Relaxed structures from a DFT study of As on Si's site next to a vacancy of O in SiO2 (P3221)

They can include metastable forms and reference structures, such as a clean host or a free molecule. Learned potentials proposed many of the starting structures, and made any amorphous part.

A periodic cell (AsO95Si47, charge -1), relaxed in HSE06:
143
Lattice="-12.2981 4.2602 0 -2.4596 -12.7805 0 7.3788 4.2602 10.8321" pbc="T T T"
Si -10.953 -1.985 0.002
Si -6.068 -2.021 0.013
Si -8.482 -6.323 0.093
O -2.113 -6.093 0.548
O -11.715 -6.744 0.56
O -6.952 -6.086 0.567
O -4.614 -1.747 0.642
O -11.985 2.525 0.644
O -7.114 2.56 0.631
O -4.673 -10.246 0.652
O -9.503 -1.735 0.651
O -2.126 -10.775 1.031
O -2.142 -2.484 1.126
O -9.533 1.737 1.129
O -4.673 1.724 1.112
O -4.531 -6.754 1.238
O -7.068 -2.498 1.187
O -11.965 -2.446 1.171
O -9.257 -6.797 1.417
Si -3.555 -10.681 1.731
Si -10.838 -6.732 1.843
Si -6.014 -6.515 1.812
Si -1.145 -6.486 1.772
Si -8.528 -2.255 1.825
Si -3.581 -2.217 1.786
Si -10.961 2.045 1.795
Si -6.105 2.034 1.777
O -6.654 0.672 2.437
O -1.559 0.696 2.41
O -6.527 -7.865 2.521
O -1.656 -7.833 2.483
O -9.083 -3.617 2.464
O -4.099 -3.581 2.457
O 0.801 -3.578 2.465
O -10.979 -5.415 2.811
O -8.706 4.776 2.803
O -3.551 -9.59 2.931
O -5.992 -5.337 2.919
O -1.135 -5.302 2.865
O -3.459 -1.068 2.904
O 1.468 -1.083 2.928
O -5.953 3.137 2.937
O -8.457 -1.135 2.979
Si -10.082 -4.308 3.534
Si -2.512 0.065 3.549
Si -7.497 -8.519 3.631
Si -2.607 -8.487 3.61
Si -5.051 -4.218 3.589
Si -0.17 -4.227 3.571
Si -7.54 0.022 3.614
Si -9.899 4.232 3.716
O -11.077 -3.204 4.174
O -5.98 -3.081 4.241
O -1.092 -3.096 4.246
O 1.427 1.147 4.247
O -3.481 1.163 4.213
O -8.445 -7.409 4.296
O -3.549 -7.371 4.291
O -8.494 1.128 4.287
O -9.172 -4.932 4.719
O -4.119 -4.855 4.738
O 0.723 -4.937 4.706
O -6.57 -0.587 4.75
O -1.602 -0.578 4.719
O -1.689 -9.147 4.762
O -4.152 3.603 4.811
O -9.198 3.545 4.997
Si 1.227 -6.335 5.325
Si -8.582 -6.258 5.409
Si -3.638 -6.227 5.423
Si -6.083 -1.974 5.411
Si -1.144 -1.965 5.393
Si -3.649 2.205 5.432
Si 1.294 2.255 5.406
Si -8.596 2.157 5.527
O -9.575 -1.906 5.869
O 0.309 -1.765 6.05
O -2.185 -6.007 6.077
O -7.143 -5.946 6.058
O -4.647 -1.738 6.093
O -2.225 2.429 6.147
O 2.726 2.507 6.095
O -7.15 2.383 6.179
O -7.126 -2.484 6.52
O -2.171 -2.429 6.54
O -4.684 1.639 6.531
O 0.269 1.746 6.545
O 0.267 -6.761 6.552
O -4.674 -6.663 6.572
O 2.698 -2.678 6.645
O -7.112 6.011 6.577
Si -8.609 -2.262 7.112
Si -1.179 -6.536 7.22
Si -6.123 -6.396 7.228
Si 1.256 -2.301 7.243
Si -3.612 -2.232 7.229
Si 3.741 1.995 7.237
Si -6.09 1.888 7.296
Si -1.157 1.961 7.256
O -1.679 -7.935 7.84
O -9.085 -3.637 7.811
O -4.074 -3.625 7.874
O 0.631 -3.631 7.88
O 3.231 0.62 7.896
O -4.134 4.985 7.879
O -6.571 0.552 8.036
O -1.587 0.581 7.964
O 3.619 -5.299 8.138
O -6.072 -5.239 8.341
O -1.131 -5.455 8.415
O 1.366 -1.155 8.37
O -3.516 -1.117 8.39
O -5.915 3.098 8.355
O -1.079 3.103 8.391
O 3.831 3.115 8.393
Si 2.325 -8.518 9
Si -5.108 -4.121 9.032
Si 2.311 -0.042 9.042
Si -0.138 4.242 9.022
Si -5.029 4.265 9.007
Si -0.232 -4.289 9.063
Si -7.615 -0.225 9.094
Si -2.558 -0.042 9.098
O -6.024 -2.884 9.498
O 1.391 -7.392 9.665
O 3.768 -3.243 9.708
O -3.489 1.12 9.715
O 1.384 1.088 9.72
O -5.983 5.367 9.689
O -1.049 5.395 9.663
O -1.165 -3.182 9.759
O -4.24 -4.919 10.135
O -4.067 3.642 10.146
O 5.74 3.632 10.135
O 0.747 -4.901 10.183
O 3.254 -0.699 10.167
O 0.797 3.606 10.171
O -1.68 -0.695 10.282
As -5.952 -1.479 10.641
Si 1.28 -6.275 10.821
Si 3.776 -2.085 10.809
Si 6.254 2.266 10.808
Si -1.18 6.54 10.794

A periodic cell (AsO95Si47, charge +1), relaxed in HSE06:
143
Lattice="-12.2981 4.2602 0 -2.4596 -12.7805 0 7.3788 4.2602 10.8321" pbc="T T T"
Si -10.962 -2.017 0.008
Si -1.112 -1.997 0.021
Si -8.491 2.236 0
O -2.171 -6.194 0.4
O -4.602 -10.291 0.595
O -11.984 -5.964 0.649
O -7.06 -6.037 0.631
O -4.487 -1.935 0.606
O -9.497 -1.814 0.639
O -11.982 2.738 0.551
O -7.085 2.486 0.728
O -9.528 -6.75 1.142
O -4.609 -6.786 1.143
O -9.575 1.75 1.108
O -2.139 -10.993 1.154
O -7.002 -2.474 1.196
O -12.007 -2.393 1.184
O -4.598 1.817 1.187
O -1.94 -2.633 1.462
Si -1.226 -6.475 1.67
Si -10.993 2.152 1.705
Si -3.593 -10.718 1.777
Si -10.969 -6.47 1.799
Si -6.058 -6.519 1.797
Si -8.481 -2.251 1.815
Si -3.61 -2.248 1.899
Si -6.042 2.025 1.867
O 0.502 -3.424 2.227
O -11.497 -7.847 2.449
O -6.585 -7.867 2.492
O -1.668 -7.752 2.518
O -8.98 -3.608 2.514
O -6.493 0.629 2.537
O -1.642 0.702 2.479
O -1.399 -5.144 2.607
O -4.02 -3.613 2.6
Si -1.016 -3.613 2.677
O -3.538 -9.559 2.89
O -5.949 -5.365 2.92
O -8.446 -1.078 2.921
O 1.395 -1.08 2.921
O -3.515 -1.024 2.906
O -10.881 -5.353 2.951
O -5.99 3.157 3.011
Si -2.624 -8.452 3.613
Si -9.985 -4.202 3.634
Si -7.505 0.014 3.635
Si -2.612 0.125 3.621
Si -9.976 4.317 3.599
Si -7.536 -8.464 3.651
Si -5.064 -4.268 3.673
O -1.364 -2.978 4.081
O -10.989 -3.068 4.189
O -6.007 -3.104 4.243
O -8.448 1.175 4.23
O -3.565 1.246 4.25
O 1.349 1.168 4.226
O -3.594 -7.361 4.285
O -8.483 -7.314 4.261
O -1.709 -9.12 4.756
O -9.1 -4.827 4.832
O -6.675 -0.659 4.844
O -1.727 -0.524 4.803
O -9.075 3.665 4.763
O -4.165 3.718 4.841
O -4.178 -4.887 4.859
As 1.246 -5.977 5.315
Si -8.566 -6.216 5.441
Si -1.252 -1.959 5.352
Si -8.558 2.28 5.399
Si 1.267 2.279 5.393
Si -3.643 -6.278 5.477
Si -6.114 -2.038 5.455
Si -3.651 2.325 5.457
O 0.25 -1.883 5.904
O -9.474 -1.935 6.039
O 2.726 2.5 6.03
O -2.17 -6.055 6.084
O -7.103 -5.983 6.078
O -4.657 -1.76 6.08
O -7.13 2.53 6.095
O -2.204 2.55 6.124
O -2.2 -2.503 6.524
O 2.701 -2.521 6.509
O 0.259 1.76 6.54
O -4.651 -6.777 6.631
O 0.323 -6.789 6.592
O -7.061 -2.644 6.61
O -4.669 1.774 6.579
O -7.106 6.046 6.601
Si 1.236 -2.287 7.126
Si -6.113 -6.496 7.242
Si -1.141 -6.549 7.23
Si -8.525 -2.412 7.248
Si -3.637 -2.268 7.22
Si -6.122 1.999 7.234
Si -1.17 2.006 7.238
Si 3.713 1.998 7.197
O 0.733 -3.66 7.798
O 3.199 0.605 7.821
O -1.637 -7.94 7.867
O -4.128 -3.66 7.856
O -6.653 0.612 7.85
O -1.707 0.624 7.86
O -4.227 4.926 7.886
O 3.271 -8.02 7.991
O 1.274 -1.124 8.245
O 3.852 -5.519 8.367
O -6.021 -5.393 8.415
O -1.095 -5.43 8.396
O -3.533 -1.166 8.389
O -6.027 3.101 8.415
O -1.024 3.077 8.436
O 3.735 3.1 8.379
Si 2.253 -0.052 8.946
Si -5.044 -4.272 9.033
Si -0.158 -4.271 9.003
Si -7.568 -0.071 8.989
Si -2.608 -0.017 9.033
Si 2.205 -8.572 9.066
Si -5.071 4.22 9.05
Si -0.066 4.212 9.053
O 3.684 -3.266 9.594
O 1.319 -7.39 9.685
O -5.951 -3.125 9.699
O -1.076 -3.124 9.654
O -3.559 1.091 9.714
O 1.364 1.074 9.677
O -0.991 5.344 9.721
O -6.006 5.308 9.831
O 3.181 -0.739 10.072
O -4.063 3.619 10.149
O -4.087 -4.919 10.161
O 0.802 -4.87 10.153
O -6.604 -0.624 10.16
O -1.642 -0.624 10.171
O 0.917 3.597 10.186
O 5.427 3.498 10.332
Si 3.692 -2.119 10.717
Si 1.301 -6.242 10.824
Si -6.048 -1.979 10.827
Si -1.139 -2.008 10.817
Si 1.37 2.196 10.827

A periodic cell (AsO95Si47, charge +2, net moment 1 μB), relaxed in HSE06:
143
Lattice="-12.2981 4.2602 0 -2.4596 -12.7805 0 7.3788 4.2602 10.8321" pbc="T T T"
Si -6.063 -10.505 0.003
Si -10.966 -1.994 0.013
Si -8.496 2.222 0.006
Si -1.131 -2.055 0.103
O -2.137 -6.173 0.427
O -4.598 -10.298 0.629
O -11.956 -6.08 0.584
O -7.041 -6.047 0.579
O -4.468 -1.955 0.627
O -9.493 -1.754 0.622
O -11.986 2.68 0.582
O -7.092 2.477 0.734
O -9.483 -6.813 1.115
O -9.575 1.714 1.109
O -2.133 -10.994 1.177
O -4.586 -6.735 1.163
O -11.973 -2.394 1.218
O -6.997 -2.423 1.183
O -4.606 1.762 1.154
O -1.939 -2.686 1.532
Si -10.944 -6.575 1.728
Si -1.2 -6.481 1.695
Si -10.983 2.116 1.738
Si -3.587 -10.724 1.81
Si -6.061 -6.507 1.771
Si -8.476 -2.204 1.785
Si -3.612 -2.271 1.938
Si -6.039 1.996 1.856
O 0.516 -3.449 2.29
O -11.454 -7.923 2.432
O -8.982 -3.605 2.421
O -6.56 -7.866 2.469
O -1.637 -7.783 2.511
O -6.498 0.607 2.536
O -1.633 0.699 2.516
O -4.056 -3.627 2.637
O -1.382 -5.181 2.668
Si -0.999 -3.651 2.748
O -3.528 -9.561 2.922
O -10.87 -5.416 2.856
O -6.046 -5.331 2.88
O -8.45 -1.097 2.949
O 1.408 -1.093 2.939
O -3.506 -1.039 2.933
O -5.952 3.133 2.992
Si -9.933 -4.302 3.485
Si -7.503 -8.485 3.622
Si -2.611 -8.441 3.614
Si -7.52 0.021 3.642
Si -9.948 4.298 3.602
Si -5.162 -4.252 3.66
Si -2.605 0.11 3.652
O -1.367 -3.015 4.142
O -8.465 -7.332 4.223
O -10.94 -3.162 4.18
O -6.084 -3.058 4.209
O -8.458 1.196 4.211
O 1.428 1.207 4.211
O -3.552 -7.316 4.268
O -3.567 1.223 4.282
O -1.692 -9.091 4.774
O -9.134 -4.861 4.78
O -1.713 -0.542 4.826
O -9.062 3.676 4.79
O -4.143 3.714 4.826
O -4.371 -4.907 4.887
O -6.713 -0.631 4.884
Si -8.58 -6.262 5.411
Si -6.123 -2.016 5.444
Si -1.246 -1.973 5.392
Si -8.545 2.279 5.404
Si 1.27 2.29 5.389
Si -3.79 -6.283 5.473
Si -3.64 2.325 5.469
As 1.355 -7.403 5.883
O 0.26 -1.9 5.934
O -7.167 -5.953 6.099
O -4.661 -1.78 6.064
O -7.109 2.512 6.085
O -2.186 2.549 6.122
O 2.713 2.606 6.076
O -2.426 -5.918 6.235
O 0.015 -6.47 6.269
O -9.624 -2.158 6.316
O 2.728 -2.523 6.522
O 0.269 1.734 6.517
O -7.152 6.022 6.543
O -4.787 -6.917 6.561
O -7.063 -2.65 6.604
O -2.203 -2.499 6.565
O -4.65 1.807 6.615
Si 1.262 -2.306 7.139
Si -6.187 -6.532 7.245
Si -1.322 -6.446 7.245
Si -3.651 -2.259 7.233
Si -6.119 1.991 7.244
Si -1.154 1.998 7.233
Si 3.707 2.001 7.208
Si -8.421 -2.493 7.42
O -1.603 -7.91 7.835
O 0.788 -3.686 7.816
O 3.166 0.629 7.818
O -4.151 -3.64 7.886
O -6.635 0.591 7.851
O -1.696 0.631 7.877
O -4.351 4.921 7.891
O -8.855 -3.853 8.17
O 1.292 -1.144 8.264
O 3.891 -5.524 8.424
O -6.003 -5.431 8.402
O -1.068 -5.425 8.438
O -3.565 -1.13 8.378
O -0.972 3.083 8.413
O 3.808 3.133 8.365
O -6.087 3.071 8.451
Si -5.064 -4.291 9.04
Si -0.119 -4.256 9.015
Si -7.524 -0.057 9.026
Si 2.255 -0.062 8.961
Si -2.623 -0.003 9.036
Si -0.026 4.218 9.038
Si -5.146 4.204 9.08
Si 2.272 -8.613 9.177
O 3.723 -3.263 9.633
O -1.062 -3.104 9.605
O 1.388 -7.365 9.654
O -6.028 -3.171 9.688
O -3.557 1.116 9.721
O 1.37 1.063 9.696
O -0.952 5.35 9.703
O -6.077 5.291 9.866
O 3.225 -0.726 10.062
O 0.988 3.606 10.144
O -4.111 -4.932 10.175
O 0.81 -4.866 10.184
O -6.558 -0.633 10.181
O -1.675 -0.627 10.183
O -4.108 3.632 10.166
O 5.378 3.452 10.478
Si 3.727 -2.095 10.737
Si -6.057 -2.022 10.822
Si -1.125 -2.011 10.784
Si 1.4 2.205 10.824

A periodic cell (AsO95Si47, charge +1), relaxed in HSE06:
143
Lattice="-12.2981 4.2602 0 -2.4596 -12.7805 0 7.3788 4.2602 10.8321" pbc="T T T"
Si -6.066 -10.52 0
Si -13.424 -6.281 0.003
Si -10.979 -1.989 0.018
Si -1.142 -2.052 0.097
O -2.139 -6.202 0.462
O -4.604 -10.307 0.637
O -11.95 -6.071 0.604
O -7.032 -6.044 0.577
O -4.468 -1.951 0.642
O -9.498 -1.731 0.59
O -11.985 2.661 0.564
O -7.097 2.464 0.736
O -7.01 -2.413 1.132
O -9.577 1.669 1.054
O -2.132 -10.991 1.183
O -9.477 -6.775 1.151
O -4.59 -6.772 1.188
O -11.971 -2.372 1.237
O -4.605 1.754 1.16
O -1.94 -2.682 1.538
Si -1.193 -6.486 1.732
Si -10.97 2.087 1.703
Si -3.586 -10.719 1.815
Si -10.938 -6.527 1.77
Si -6.068 -6.512 1.778
Si -8.487 -2.205 1.755
Si -3.612 -2.271 1.949
Si -6.04 1.986 1.855
O 0.518 -3.463 2.275
O -9.008 -3.597 2.373
O -11.433 -7.896 2.452
O -6.582 -7.863 2.479
O -6.491 0.598 2.539
O -1.629 0.708 2.533
O -1.614 -7.788 2.552
O -1.397 -5.173 2.682
O -4.058 -3.62 2.659
Si -0.992 -3.65 2.753
O -3.526 -9.548 2.918
O -10.889 -5.366 2.881
O -6.045 -5.326 2.873
O -8.442 -1.094 2.914
O 1.45 -1.119 2.895
O -3.5 -1.036 2.941
O -5.961 3.123 2.989
Si -9.959 -4.218 3.511
Si -7.524 -8.49 3.628
Si -2.594 -8.458 3.644
Si -7.525 0.009 3.634
Si -9.941 4.285 3.586
Si -5.171 -4.254 3.672
Si -2.602 0.112 3.663
O -1.349 -2.999 4.143
O -8.489 -7.36 4.241
O -10.889 -3.094 4.221
O -6.094 -3.064 4.223
O -8.462 1.191 4.195
O 1.385 1.159 4.178
O -3.528 -7.333 4.305
O -3.571 1.217 4.295
O -9.053 -4.855 4.697
O -1.699 -9.151 4.793
O -1.712 -0.538 4.839
O -9.073 3.661 4.787
O -4.155 3.703 4.824
O -4.39 -4.928 4.892
O -6.72 -0.635 4.878
Si -8.578 -6.232 5.383
Si -1.244 -1.97 5.404
Si 1.249 2.214 5.388
Si -8.556 2.262 5.396
Si -3.789 -6.289 5.5
Si -6.148 -2.022 5.461
Si -3.654 2.323 5.478
As 1.324 -7.475 5.991
O 0.255 -1.893 5.957
O -7.154 -5.959 6.074
O -4.673 -1.778 6.062
O 2.668 2.441 6.107
O -7.118 2.493 6.079
O -2.209 2.562 6.138
O 0.029 -6.324 6.214
O -2.46 -5.88 6.276
O -9.639 -2.092 6.316
O 2.722 -2.538 6.517
O 0.213 1.643 6.476
O -7.138 6.07 6.534
O -4.8 -6.938 6.57
O -7.071 -2.632 6.632
O -2.214 -2.494 6.565
O -4.665 1.802 6.621
Si -6.2 -6.533 7.238
Si -1.254 -6.39 7.189
Si -3.665 -2.258 7.23
Si 1.267 -2.305 7.154
Si -6.137 1.98 7.247
Si -1.164 1.995 7.228
Si 3.724 1.971 7.226
Si -8.485 -2.463 7.383
O -1.54 -7.871 7.79
O 0.785 -3.66 7.858
O -4.163 -3.638 7.882
O -6.645 0.582 7.859
O 3.279 0.565 7.86
O -1.735 0.656 7.901
O -4.382 4.929 7.89
O -8.871 -3.844 8.158
O 1.324 -1.131 8.265
O -6.011 -5.433 8.398
O -1.082 -5.41 8.449
O -3.577 -1.134 8.382
O -6.11 3.067 8.448
O -0.905 3.1 8.371
O 3.804 3.063 8.422
O 3.898 -5.55 8.469
Si -5.068 -4.296 9.038
Si -0.13 -4.26 9.034
Si -7.525 -0.078 9.039
Si 2.303 -0.072 8.974
Si 0.042 4.246 8.981
Si -2.646 -0.005 9.052
Si -5.172 4.204 9.075
Si 2.264 -8.621 9.153
O 3.731 -3.272 9.649
O -1.075 -3.112 9.642
O 1.375 -7.385 9.662
O -6.011 -3.179 9.712
O -3.591 1.098 9.748
O 1.417 1.079 9.669
O -0.91 5.352 9.662
O -6.103 5.28 9.874
O 3.214 -0.745 10.12
O 1.031 3.624 10.108
O -4.107 -4.947 10.162
O 0.805 -4.874 10.199
O -6.539 -0.629 10.193
O -1.678 -0.627 10.181
O -4.128 3.625 10.151
O 5.388 3.465 10.472
Si 3.728 -2.121 10.769
Si -1.129 -2.003 10.803
Si 1.415 2.22 10.799
Si -1.103 6.463 10.806

A periodic cell (AsO95Si47, charge +2, net moment 1 μB), relaxed in HSE06:
143
Lattice="-12.2981 4.2602 0 -2.4596 -12.7805 0 7.3788 4.2602 10.8321" pbc="T T T"
Si -10.958 -2.002 0.005
Si -1.104 -2.001 0.028
Si -8.499 2.242 0.011
O -2.159 -6.185 0.399
O -4.598 -10.288 0.586
O -11.981 -5.99 0.623
O -7.055 -6.025 0.63
O -4.478 -1.928 0.594
O -9.49 -1.792 0.635
O -11.975 2.731 0.557
O -7.082 2.486 0.718
O -2.139 -11.005 1.139
O -9.519 -6.77 1.119
O -4.6 -6.766 1.146
O -9.568 1.758 1.131
O -6.99 -2.46 1.201
O -11.99 -2.386 1.194
O -4.598 1.812 1.173
O -1.935 -2.64 1.465
Si -1.217 -6.472 1.666
Si -10.992 2.153 1.721
Si -3.59 -10.724 1.768
Si -10.968 -6.511 1.76
Si -6.054 -6.513 1.795
Si -8.47 -2.224 1.802
Si -3.609 -2.247 1.892
Si -6.04 2.023 1.859
O 0.507 -3.426 2.245
O -11.494 -7.869 2.437
O -6.579 -7.868 2.479
O -1.649 -7.753 2.515
O -8.979 -3.588 2.499
O -6.493 0.625 2.529
O -1.646 0.698 2.468
O -1.385 -5.15 2.62
O -4.026 -3.617 2.581
Si -1.018 -3.611 2.68
O -3.523 -9.566 2.882
O -10.872 -5.377 2.913
O -5.963 -5.362 2.925
O -8.45 -1.083 2.942
O 1.384 -1.077 2.937
O -3.513 -1.031 2.907
O -5.984 3.153 3.003
Si -7.527 -8.468 3.638
Si -2.617 -8.454 3.6
Si -9.936 -4.275 3.574
Si -7.498 0.022 3.636
Si -2.611 0.125 3.616
Si -9.975 4.317 3.601
Si -5.066 -4.263 3.659
O -1.361 -2.99 4.092
O -8.477 -7.312 4.244
O -11.025 -3.142 4.174
O -6.001 -3.093 4.237
O -8.446 1.176 4.231
O -3.564 1.245 4.244
O 1.369 1.188 4.222
O -3.591 -7.358 4.262
O -1.699 -9.101 4.758
O -4.177 -4.879 4.847
O -9.104 -4.834 4.825
O -1.72 -0.523 4.795
O -9.071 3.672 4.766
O -4.159 3.721 4.834
O -6.679 -0.655 4.853
Si -3.656 -6.276 5.448
As 1.317 -6.265 5.422
Si -8.557 -6.236 5.439
Si -6.081 -2.025 5.444
Si -1.244 -1.953 5.351
Si -8.547 2.289 5.397
Si -3.644 2.326 5.449
Si 1.272 2.291 5.393
O 0.263 -1.885 5.896
O -9.42 -2.013 6.034
O 2.731 2.537 6.033
O -2.167 -6.053 6.055
O -7.101 -5.982 6.074
O -4.633 -1.753 6.077
O -7.12 2.539 6.089
O -2.195 2.55 6.112
O -2.181 -2.497 6.534
O 2.712 -2.527 6.503
O 0.268 1.773 6.542
O -4.641 -6.774 6.618
O 0.29 -6.831 6.644
O -7.024 -2.648 6.611
O -4.659 1.78 6.576
O -7.109 6.045 6.591
Si 1.248 -2.286 7.118
Si -6.105 -6.499 7.236
Si -3.619 -2.262 7.228
Si -6.111 2.011 7.229
Si -1.169 2.004 7.231
Si 3.711 1.998 7.193
Si -1.237 -6.526 7.267
Si -8.438 -2.439 7.319
O 0.75 -3.682 7.766
O -6.646 0.623 7.847
O 3.183 0.612 7.809
O -1.666 -7.929 7.882
O -4.113 -3.658 7.856
O -1.701 0.621 7.855
O -4.218 4.925 7.88
O 3.292 -8.029 8.011
O 1.282 -1.14 8.252
O 3.855 -5.492 8.354
O -6.013 -5.39 8.401
O -1.102 -5.399 8.386
O -3.529 -1.162 8.398
O -6.023 3.109 8.413
O -1.038 3.074 8.435
O 3.751 3.107 8.372
Si 2.252 -0.053 8.946
Si -5.04 -4.269 9.026
Si -0.142 -4.247 8.994
Si -7.555 -0.043 8.994
Si -2.605 -0.006 9.034
Si -5.068 4.228 9.047
Si 2.212 -8.583 9.092
Si -0.094 4.203 9.073
O 3.686 -3.253 9.598
O -1.052 -3.09 9.624
O 1.33 -7.377 9.666
O -5.968 -3.122 9.668
O -3.553 1.108 9.711
O 1.36 1.072 9.678
O -1.009 5.346 9.73
O -6.005 5.323 9.817
O 0.802 -4.869 10.14
O 3.195 -0.724 10.068
O -4.096 -4.914 10.166
O -6.603 -0.623 10.157
O -1.645 -0.605 10.183
O -4.068 3.634 10.157
O 0.914 3.597 10.183
O 5.43 3.502 10.356
Si 3.7 -2.102 10.72
Si 1.304 -6.238 10.82
Si -6.054 -1.988 10.811
Si -1.128 -1.993 10.806
Si 1.379 2.197 10.822

A periodic cell (AsO95Si47, net moment 1 μB), relaxed in HSE06:
143
Lattice="-12.2981 4.2602 0 -2.4596 -12.7805 0 7.3788 4.2602 10.8321" pbc="T T T"
Si -3.613 -6.245 0.013
Si -11.025 -1.973 0.003
O -12.028 -6.011 0.642
O -4.711 -1.697 0.65
O -7.15 2.472 0.643
O -12.06 2.575 0.618
O -4.661 -10.294 0.652
O -7.111 -5.978 0.666
O -2.175 -6.033 0.704
O -9.581 -1.72 0.662
O -2.264 -2.455 0.951
O -2.189 -11.003 1.147
O -4.654 -6.76 1.13
O -9.568 -6.749 1.138
O -12.018 -2.518 1.148
O -7.142 -2.512 1.141
O -9.624 1.717 1.108
O -4.671 1.761 1.12
Si -3.657 -2.249 1.726
Si -3.641 -10.786 1.799
Si -1.157 -6.574 1.833
Si -11.017 -6.512 1.795
Si -6.095 -6.51 1.799
Si -8.581 -2.251 1.81
Si -11.062 2.024 1.761
Si -6.117 1.994 1.782
O -11.528 -7.899 2.432
O -6.622 -7.893 2.427
O -4.155 -3.641 2.373
O 0.618 -3.582 2.413
O -6.613 0.616 2.446
O -1.668 0.601 2.439
O -1.667 -7.965 2.451
O -9.107 -3.622 2.457
O -3.528 -1.177 2.917
O 1.368 -1.14 2.933
O -6.035 3.122 2.93
O -3.575 -9.675 2.968
O -1.054 -5.493 3.041
O -10.939 -5.411 2.967
O -5.985 -5.412 2.976
O -8.48 -1.14 2.975
Si -0.839 -3.879 3.105
Si -2.62 -8.553 3.614
Si -7.535 -8.545 3.584
Si -10.017 -4.264 3.627
Si -5.039 -4.259 3.579
Si -2.569 -0.078 3.589
Si -7.529 -0.011 3.614
Si -9.997 4.253 3.589
O -3.53 -7.385 4.241
O 1.359 1.12 4.244
O -8.453 -7.423 4.277
O -10.988 -3.17 4.292
O -5.96 -3.129 4.257
O -3.492 1.026 4.304
O -8.467 1.119 4.271
O -9.043 -4.907 4.74
O -4.045 -4.865 4.698
O -0.837 -3.39 4.651
O -1.603 -0.804 4.652
O -9.063 3.624 4.745
O -4.114 3.562 4.687
O -1.705 -9.175 4.784
O -6.572 -0.633 4.751
As 1.217 -5.96 5.261
Si -8.534 -6.276 5.407
Si -3.572 -6.247 5.384
Si -6.051 -2.005 5.41
Si -3.599 2.211 5.389
Si 1.293 2.228 5.413
Si -8.537 2.259 5.409
Si -1.089 -2.052 5.523
O -9.461 -1.7 5.949
O -2.121 -6.037 6.041
O -7.08 2.51 6.044
O -2.151 2.487 6.031
O 2.749 2.465 6.046
O -7.081 -6.033 6.052
O -4.598 -1.756 6.057
O 0.313 -1.63 6.185
O -4.599 -6.697 6.541
O 0.365 -6.714 6.633
O -7.057 -2.486 6.575
O 2.76 -2.489 6.577
O 0.296 1.726 6.578
O -4.619 1.762 6.553
O -7.084 6.025 6.57
O -2.145 -2.433 6.673
Si -6.053 -6.504 7.199
Si -1.125 -6.497 7.225
Si -8.535 -2.213 7.164
Si -6.067 2.022 7.201
Si -1.16 1.999 7.204
Si 3.761 2.009 7.213
Si -3.627 -2.224 7.256
Si 1.335 -2.229 7.276
O 3.192 -7.839 7.786
O -4.058 4.875 7.847
O -1.653 -7.873 7.877
O -4.14 -3.611 7.888
O 0.782 -3.629 7.851
O -1.699 0.633 7.862
O 3.256 0.638 7.891
O -6.586 0.653 7.864
O 3.827 -5.358 8.336
O -1.094 3.147 8.331
O -5.982 3.16 8.34
O 3.819 3.151 8.349
O -6.009 -5.384 8.358
O -1.108 -5.362 8.378
O -3.599 -1.096 8.408
O 1.452 -1.174 8.482
Si 2.283 -8.46 8.956
Si -5.091 -4.244 9.025
Si -0.158 -4.235 9.02
Si -7.535 0.027 9.007
Si -2.634 0.031 9.031
Si -5.04 4.292 8.987
Si -0.173 4.285 8.995
Si 2.348 0.022 9.071
O 1.344 -7.346 9.635
O -1.126 5.421 9.621
O -5.96 5.478 9.565
O -6.032 -3.109 9.665
O -1.073 -3.079 9.663
O 3.848 -3.079 9.661
O 1.37 1.146 9.678
O -3.551 1.192 9.659
O 5.723 3.725 10.09
O -4.182 -4.877 10.197
O 0.77 -4.857 10.184
O -6.62 -0.611 10.172
O -1.701 -0.593 10.188
O 3.297 -0.568 10.235
O 0.708 3.644 10.181
O -4.181 3.669 10.203
Si 6.204 2.332 10.719
Si 1.271 -6.25 10.815
Si -6.101 -1.988 10.822
Si -1.174 -1.971 10.831
Si 1.236 2.272 10.824
Si -1.216 6.505 10.811
